Relaxed point defects in CeTh3O8 (Pm-3m)

Each is one defect in a periodic cell, named by the atoms that it adds and removes. Nearby atoms may have rearranged, and its site needn't be the most stable one. Unless it was free, the lattice is the bulk crystal's, which may come from another functional.

One Ce vacancy (Ce7O64Th24, net moment 2 μB), relaxed in r2SCAN:
95
Lattice="11.1271 0 0 0 11.1271 0 11.1271 11.1271 11.1271" pbc="T T T"
Ce 5.564 5.609 0
O 10.51 0.95 0.95
O 11.744 0.95 0.95
O 4.213 4.209 1.334
O 6.914 4.209 1.334
O 4.032 1.4 1.399
O 7.095 1.4 1.399
O 9.702 3.975 1.431
O 12.552 3.975 1.431
O 9.758 6.837 1.373
O 12.496 6.837 1.373
O 4.186 6.94 1.389
O 6.941 6.94 1.389
O 4.233 9.748 1.386
O 6.894 9.748 1.386
O 9.593 9.613 1.56
O 12.661 9.613 1.56
Th 5.564 2.764 2.763
Th 2.802 5.559 2.77
Th 8.325 5.559 2.77
Th 5.564 8.308 2.769
Th 11.127 8.35 2.766
Th 2.85 11.009 2.839
Th 8.277 11.009 2.839
Th 11.127 2.955 2.954
O 9.702 12.559 3.974
O 12.552 12.559 3.974
O 4.184 4.14 4.139
O 6.943 4.14 4.139
O 9.752 4.234 4.233
O 12.502 4.234 4.233
O 6.942 6.906 4.187
O 15.312 6.906 4.187
O 9.737 6.953 4.192
O 12.518 6.953 4.192
O 6.945 9.707 4.187
O 15.309 9.707 4.187
O 9.748 9.763 4.245
O 12.506 9.763 4.245
O 4.213 12.462 4.208
O 6.914 12.462 4.208
Ce 5.564 5.563 5.563
Ce 11.127 5.623 5.623
Th 8.357 8.336 5.588
Th 13.897 8.336 5.588
Ce 11.127 11.084 5.574
Ce 16.691 11.128 5.609
Th 8.325 13.897 5.559
Th 13.929 13.897 5.559
O 9.758 12.501 6.836
O 12.496 12.501 6.836
O 15.315 6.942 6.942
O 18.066 6.942 6.942
O 15.311 9.747 6.95
O 18.07 9.747 6.95
O 9.765 9.77 6.914
O 12.489 9.77 6.914
O 6.941 12.517 6.939
O 15.313 12.517 6.939
O 6.942 15.315 6.905
O 15.312 15.315 6.905
O 9.747 6.955 6.954
O 12.507 6.955 6.954
O 9.737 15.32 6.952
O 12.518 15.32 6.952
Th 11.127 13.894 8.349
Th 16.691 13.897 8.307
Th 8.357 16.715 8.335
Th 13.897 16.715 8.335
Th 11.127 8.41 8.41
Th 16.691 8.357 8.356
Th 8.383 11.123 8.377
Th 13.871 11.123 8.377
O 12.67 9.614 9.613
O 20.711 9.614 9.613
O 12.661 12.688 9.613
O 20.721 12.688 9.613
O 15.36 12.514 9.748
O 18.021 12.514 9.748
O 15.309 15.315 9.706
O 18.072 15.315 9.706
O 15.311 18.077 9.746
O 18.07 18.077 9.746
O 15.354 9.773 9.773
O 18.027 9.773 9.773
O 12.506 15.372 9.762
O 20.875 15.372 9.762
O 12.489 18.042 9.769
O 20.892 18.042 9.769
Th 13.977 13.967 11.008
Th 19.404 13.967 11.008
Ce 16.691 11.09 11.089
Ce 11.127 16.702 11.083
Th 13.871 19.505 11.123
Th 19.51 19.505 11.123
